Relaxed structures: RuAl(110) on ZrO2(−111) (baddeleyite structure)

The metal film is strained to fit the substrate, and the learned potential PET-MAD placed it. DFT then relaxed the substrate's upper half and the film's two nearest planes, with the rest of the film rigid.

The substrate's slab alone (48 O and 24 Zr atoms), relaxed in r2SCAN+rVV10:
72
Lattice="3.2547 6.5657 0 -10.2545 6.5657 0 0 0 27.6566" pbc="T T F"
O -8.527 8.138 5.5
O -1.772 8.137 5.5
O -2.052 2.448 5.937
O -5.552 9.013 5.937
O -3.531 5.801 6.017
O -7.031 12.367 6.017
Zr -0.043 1.498 6.373
O 0.113 3.634 6.358
Zr -3.543 8.064 6.373
O -3.386 10.199 6.358
Zr -1.899 4.407 6.643
Zr -5.399 10.973 6.643
O -7.284 6 6.698
O -0.53 6 6.698
Zr -5.319 5.115 6.913
Zr 1.436 5.115 6.913
Zr -7.156 8.067 6.938
Zr -0.401 8.067 6.938
O -3.859 3.671 7.44
O -7.359 10.236 7.44
O -5.155 7.091 7.634
O 1.6 7.091 7.634
O -9.124 8.016 7.989
O -2.369 8.015 7.989
O -1.653 4.09 8.623
O -5.153 10.656 8.623
O -5.605 4.805 9.001
O 1.15 4.805 9.001
O -6.884 8.273 9.226
O -0.13 8.273 9.226
Zr -3.63 3.917 9.546
Zr -7.13 10.483 9.546
O -3.412 5.962 9.634
O -6.912 12.528 9.634
Zr -5.38 6.855 9.808
Zr 1.375 6.855 9.808
Zr -8.865 7.52 9.969
Zr -2.111 7.52 9.969
O -0.581 1.872 10.137
O -4.081 8.438 10.137
Zr -0.378 3.922 10.245
Zr -3.878 10.488 10.245
O -7.337 6.104 10.552
O -0.582 6.104 10.552
O -8.641 9.578 10.78
O -1.886 9.578 10.78
O -2.342 3.739 11.163
O -5.842 10.305 11.163
O -5.113 6.373 11.793
O 1.641 6.373 11.793
O -9.08 7.287 12.14
O -2.325 7.287 12.139
O -0.132 4.152 12.352
O -3.632 10.717 12.352
Zr 1.335 2.703 12.861
Zr -7.078 6.318 12.851
Zr -0.324 6.318 12.851
Zr -2.165 9.269 12.861
Zr -2.088 3.414 13.143
O -6.956 8.385 13.087
O -0.201 8.385 13.087
Zr -5.588 9.98 13.143
O -4.1 4.186 13.422
Zr -3.937 6.323 13.407
Zr 2.817 6.323 13.407
O -7.6 10.751 13.422
O -0.451 2.013 13.759
O -3.951 8.579 13.759
O -1.935 5.374 13.851
O -5.435 11.94 13.851
O -5.71 6.25 14.286
O 1.045 6.25 14.286

The strained film alone (28 Al and 28 Ru atoms), relaxed in r2SCAN+rVV10:
56
Lattice="3.2547 6.5657 0 -10.2545 6.5657 0 0 0 27.6566" pbc="T T F"
Al 0.541 1.267 16.387
Ru -1.889 2.205 16.422
Al -4.318 3.143 16.387
Al 0.006 4.081 16.387
Ru -2.424 5.019 16.422
Al -4.854 5.957 16.387
Ru 1.901 5.957 16.422
Ru -7.283 6.895 16.422
Al -0.529 6.895 16.387
Ru -2.959 7.833 16.422
Al -5.389 8.771 16.387
Ru -7.818 9.709 16.422
Ru -3.494 10.647 16.422
Al -5.924 11.585 16.387
Ru 0.273 2.674 18.502
Al -2.156 3.612 18.514
Ru -4.586 4.55 18.502
Al 2.168 4.55 18.514
Al -7.016 5.488 18.514
Ru -0.262 5.488 18.502
Ru -9.446 6.426 18.502
Al -2.692 6.426 18.514
Ru -5.121 7.364 18.502
Al 1.633 7.364 18.514
Al -7.551 8.302 18.514
Ru -0.797 8.302 18.502
Al -3.227 9.24 18.514
Ru -5.656 10.178 18.502
Al 0.54 1.267 20.598
Ru -1.89 2.205 20.598
Al -4.319 3.143 20.598
Al 0.005 4.081 20.598
Ru -2.425 5.019 20.598
Al -4.854 5.957 20.598
Ru 1.9 5.957 20.598
Ru -7.284 6.895 20.598
Al -0.53 6.895 20.598
Ru -2.96 7.833 20.598
Al -5.39 8.771 20.598
Ru -7.819 9.709 20.598
Ru -3.495 10.647 20.598
Al -5.925 11.585 20.598
Ru 0.273 2.674 22.703
Al -2.157 3.612 22.703
Ru -4.587 4.55 22.703
Al 2.168 4.55 22.703
Al -7.017 5.488 22.703
Ru -0.262 5.488 22.703
Ru -9.447 6.426 22.703
Al -2.692 6.426 22.703
Ru -5.122 7.364 22.703
Al 1.633 7.364 22.703
Al -7.552 8.302 22.703
Ru -0.797 8.302 22.703
Al -3.227 9.24 22.703
Ru -5.657 10.178 22.703
